Relaxed point defects in CdMgZn2S4 (P-4m2)

Each is one defect in a periodic cell, named by the atoms that it adds and removes. Nearby atoms may have rearranged, and its site needn't be the most stable one. Unless it was free, the lattice is the bulk crystal's, which may come from another functional.

P in place of one S atom (Cd8Mg8PS31Zn16, charge +1), relaxed in r2SCAN:
64
Lattice="7.8538 7.8538 0 -7.8538 7.8538 0 0 0 11.2549" pbc="T T T"
Cd -3.892 11.758 0.002
Cd 0.014 11.94 0.03
Cd 3.951 7.846 0.085
Cd -3.931 7.853 0.086
S -3.915 5.849 1.606
S 3.891 5.847 1.61
S -3.937 9.835 1.634
S 3.914 9.833 1.622
S -0.006 9.861 1.571
S -0.008 13.967 1.553
S -0.015 4.902 1.735
P -0.023 2.656 1.837
Zn -5.897 5.916 2.871
Zn 5.884 5.914 2.868
Zn -1.967 9.816 2.881
Zn 1.962 9.815 2.881
Zn -2.018 2.066 2.972
Zn 1.976 2.064 2.965
Zn -2.008 5.69 2.957
Zn 1.977 5.69 2.952
S -1.91 7.774 4.076
S 1.903 7.775 4.077
S -5.898 7.882 4.155
S 5.887 7.883 4.152
S -1.92 11.797 4.16
S 1.911 11.795 4.16
S -2.068 3.91 4.424
S 2.053 3.909 4.419
Mg -3.888 7.834 5.528
Mg 3.882 7.833 5.53
Mg -0.004 7.847 5.592
Mg 7.848 7.853 5.606
Mg -0.005 11.79 5.648
Mg -0.006 3.915 5.718
Mg -3.789 11.805 5.713
Mg 3.778 11.802 5.715
S -3.842 9.765 7.014
S 3.849 9.764 7.016
S 0.004 1.921 7.095
S 0.007 5.925 7.082
S -3.98 5.951 7.071
S 4.002 5.952 7.073
S 0.002 9.8 7.065
S 0.006 13.763 7.079
Zn -1.986 5.911 8.3
Zn 2.005 5.918 8.297
Zn -5.805 9.77 8.273
Zn 5.815 9.769 8.274
Zn -5.911 5.926 8.405
Zn 5.933 5.933 8.413
Zn -1.956 9.811 8.375
Zn 1.959 9.811 8.374
S -2.098 3.913 9.518
S 2.118 3.918 9.513
S -2.024 7.829 9.674
S 2.04 7.831 9.671
S -5.864 7.903 9.701
S 5.881 7.907 9.708
S -1.933 11.789 9.664
S 1.949 11.787 9.662
Cd 0.014 3.505 10.683
Cd 0.012 8.215 10.995
Cd 0.015 0.268 11.237
Cd 3.917 11.76 11.254

P in place of one S atom (Cd8Mg8PS31Zn16, charge +3), relaxed in r2SCAN:
64
Lattice="7.8538 7.8538 0 -7.8538 7.8538 0 0 0 11.2549" pbc="T T T"
Cd 0.033 7.956 0.048
Cd -3.906 3.908 0.057
S -3.771 9.845 1.501
S -3.99 5.911 1.607
S -0.045 5.907 1.61
S 3.869 5.918 1.605
S 3.959 9.782 1.602
S 0.055 9.971 1.592
S -0.266 14.03 1.765
P -0.071 0.471 2.026
Zn 1.902 13.622 2.773
Zn -2.014 5.751 2.883
Zn 1.942 6.004 2.868
Zn -1.869 9.816 2.885
Zn 2.017 9.862 2.884
Zn 5.759 9.469 3.017
Zn -5.329 10.129 3.046
Zn 5.632 5.815 3.101
S -6.466 8.168 3.611
S -1.887 3.734 4.078
S -1.972 7.796 4.113
S 1.989 4.071 4.233
S 1.891 7.924 4.175
S -1.974 11.702 4.248
S 1.956 11.833 4.186
S 5.636 7.683 4.468
Mg -3.857 3.87 5.528
Mg -0.023 3.933 5.629
Mg -0.025 7.864 5.628
Mg 3.956 4.038 5.696
Mg 7.686 7.894 5.689
Mg 0.008 11.781 5.66
Mg 3.68 7.87 5.809
Mg -3.534 7.855 5.89
S -3.885 5.815 7.002
S -3.891 9.883 7.034
S 0.049 13.772 7.05
S 0.017 1.992 7.077
S 0.002 5.893 7.069
S 0.025 9.819 7.082
S 3.896 9.881 7.104
S 3.917 5.915 7.185
Zn -1.979 1.979 8.329
Zn -5.843 5.842 8.299
Zn -5.846 9.857 8.29
Zn -1.955 5.891 8.366
Zn 1.947 5.893 8.405
Zn 5.945 5.953 8.356
Zn 1.961 9.827 8.421
Zn -1.916 9.863 8.374
S -5.627 7.852 9.474
S -1.888 7.876 9.637
S -1.963 11.844 9.634
S -2.009 3.926 9.658
S 2.006 3.888 9.674
S 1.97 7.854 9.697
S 5.943 7.91 9.67
S 2.01 11.823 9.686
Cd 0.264 0.325 10.802
Cd 0.001 4.353 10.984
Cd -0.001 11.758 11.116
Cd 3.975 4.023 11.24
Cd -3.817 7.817 11.233
Cd 3.956 7.857 11.236

P in place of one S atom (Cd8Mg8PS31Zn16, atomic moments summing to 0.6 μB), relaxed in r2SCAN:
64
Lattice="7.8538 7.8538 0 -7.8538 7.8538 0 0 0 11.2549" pbc="T T T"
Cd -3.918 3.92 0.003
Cd 0.01 7.819 0.005
Cd -3.918 7.863 0.004
Cd 3.935 7.863 0.004
Cd -3.918 11.774 0.004
Cd 0.01 11.818 0.004
S -0.004 5.798 1.562
S -3.932 5.891 1.59
S 3.921 5.892 1.59
S -3.906 9.818 1.602
S -0.006 9.818 1.573
S 3.901 9.818 1.602
S -0.004 13.837 1.562
P 0.001 1.964 1.685
Zn -5.893 5.892 2.881
Zn -1.962 5.888 2.879
Zn 1.96 5.89 2.881
Zn 5.891 5.894 2.879
Zn -5.879 9.818 2.891
Zn -1.957 9.817 2.884
Zn 1.955 9.817 2.879
Zn 5.884 9.818 2.891
S -1.989 3.945 4.203
S 1.981 3.947 4.204
S -5.873 7.836 4.204
S 5.865 7.838 4.202
S -1.956 7.851 4.18
S 1.946 7.853 4.179
S -1.955 11.785 4.179
S 1.945 11.782 4.179
Mg -0.005 3.934 5.614
Mg -3.913 7.848 5.628
Mg 3.904 7.848 5.627
Mg -0.005 7.853 5.629
Mg 7.849 7.851 5.614
Mg -3.912 11.789 5.629
Mg -0.006 11.784 5.629
Mg 3.903 11.789 5.627
S 0.003 1.965 7.048
S -3.928 5.891 7.074
S -0.002 5.892 7.068
S 3.927 5.893 7.074
S -3.915 9.819 7.055
S -0.001 9.819 7.064
S 3.914 9.819 7.055
S -0.001 13.745 7.068
Zn -5.884 9.818 8.345
Zn 5.888 9.818 8.34
Zn -1.963 5.892 8.371
Zn 1.962 5.891 8.37
Zn -1.964 9.818 8.366
Zn 1.963 9.818 8.366
Zn -1.962 13.742 8.371
Zn 1.962 13.743 8.371
S -1.983 3.919 9.639
S 1.991 3.922 9.641
S -5.862 7.86 9.64
S 5.87 7.862 9.639
S -1.957 7.854 9.665
S 1.966 7.854 9.663
S -1.957 11.781 9.665
S 1.966 11.781 9.664
Cd 0.009 0.108 11.179
Cd 0.008 3.818 11.179

P in place of one S atom (Cd8Mg8PS31Zn16, charge +2, atomic moments summing to 0.5 μB), loosely relaxed in r2SCAN:
64
Lattice="7.8538 7.8538 0 -7.8538 7.8538 0 0 0 11.2549" pbc="T T T"
Cd 0.017 11.804 0.043
Cd 3.879 11.784 0
Cd -3.909 7.858 0.091
Cd 3.931 7.865 0.098
S -3.931 5.861 1.609
S 3.898 5.863 1.61
S -0.004 9.783 1.591
S -3.9 9.857 1.6
S 3.9 9.857 1.611
S -0.016 13.815 1.604
S -0.03 5.007 1.84
P -0.012 2.868 1.926
Zn -2.055 2.114 2.94
Zn 2.067 2.1 2.923
Zn -5.886 5.899 2.891
Zn 5.86 5.922 2.893
Zn -1.962 9.816 2.888
Zn 1.96 9.816 2.888
Zn -2.098 5.751 3.021
Zn 2.066 5.774 3.016
S -1.929 7.805 4.119
S 1.918 7.812 4.128
S -5.919 7.919 4.104
S 5.908 7.928 4.115
S -1.929 11.793 4.163
S 1.911 11.784 4.172
S -2.066 3.925 4.427
S 2.034 3.924 4.402
Mg -3.929 7.857 5.532
Mg 3.923 7.862 5.536
Mg -0.004 0.018 5.593
Mg -0.009 7.854 5.623
Mg -0.013 3.932 5.74
Mg -3.799 11.778 5.708
Mg -0.012 11.792 5.655
Mg 3.773 11.784 5.723
S -3.977 5.946 7.046
S 3.981 5.942 7.034
S -3.871 9.768 7.036
S 3.874 9.77 7.042
S 0 1.932 7.103
S 0.006 5.928 7.11
S 0.002 9.808 7.078
S 0.004 13.779 7.068
Zn -2.006 5.928 8.297
Zn 2.021 5.941 8.295
Zn -5.835 9.777 8.287
Zn 5.838 9.774 8.292
Zn -5.893 5.894 8.37
Zn -1.961 9.816 8.368
Zn 1.964 9.813 8.371
Zn -1.955 13.75 8.361
S -2.105 3.921 9.549
S 2.147 3.928 9.531
S -2.02 7.836 9.67
S 2.039 7.837 9.674
S -5.807 7.879 9.669
S 5.819 7.872 9.673
S -1.911 11.786 9.655
S 1.939 11.782 9.659
Cd 0.032 3.903 10.673
Cd 0.01 8.195 10.984
Cd 0.011 15.399 10.982
Cd -3.841 11.789 11.251

P in place of one S atom (Cd8Mg8PS31Zn16, charge -1), relaxed in r2SCAN:
64
Lattice="7.8538 7.8538 0 -7.8538 7.8538 0 0 0 11.2549" pbc="T T T"
Cd -3.904 3.94 0.005
Cd -3.905 7.856 0.007
Cd 0.02 7.857 0.005
Cd 3.949 7.855 0.005
Cd -3.904 11.79 0.006
Cd 0.023 11.792 0.006
S -0.003 1.97 1.589
S -3.929 5.896 1.603
S 0.001 5.898 1.597
S 3.925 5.897 1.602
S -3.918 9.823 1.598
S -0.002 9.824 1.595
S 3.915 9.824 1.594
S -0.002 13.752 1.6
Zn -1.965 1.965 2.884
Zn 1.963 1.966 2.885
Zn -5.887 5.888 2.89
Zn -1.962 5.892 2.885
Zn 1.967 5.891 2.889
Zn 5.889 5.892 2.89
Zn -1.959 9.817 2.886
Zn 1.962 9.817 2.884
S -1.976 3.943 4.167
S 1.977 3.942 4.173
S -5.876 7.843 4.169
S 5.88 7.844 4.17
S -1.967 7.859 4.195
S 1.971 7.86 4.196
S -1.966 11.778 4.195
S 1.972 11.775 4.196
Mg -3.91 3.92 5.645
Mg -0.002 3.94 5.627
Mg 3.915 3.921 5.644
Mg -7.852 7.852 5.629
Mg -3.94 7.874 5.644
Mg 0.001 7.875 5.628
Mg 3.943 7.876 5.643
Mg 0.002 11.773 5.627
P 0.019 1.97 7.017
S -3.924 5.898 7.069
S 0.002 5.935 7.067
S 3.933 5.899 7.067
S -3.904 9.824 7.089
S 0.002 9.824 7.075
S 3.911 9.824 7.093
S 0.003 13.71 7.068
Zn -1.851 1.965 8.293
Zn 1.876 1.97 8.309
Zn -5.892 5.893 8.375
Zn -1.957 5.888 8.376
Zn 1.962 5.892 8.37
Zn 5.899 5.899 8.377
Zn -1.963 9.816 8.372
Zn 1.964 9.816 8.375
S -1.969 3.938 9.675
S 2 3.949 9.68
S -5.848 7.841 9.679
S 5.881 7.849 9.677
S -1.944 7.859 9.675
S 1.975 7.858 9.676
S -1.942 11.779 9.671
S 1.976 11.777 9.674
Cd 0.018 3.934 11.232
Cd -7.835 7.86 11.228
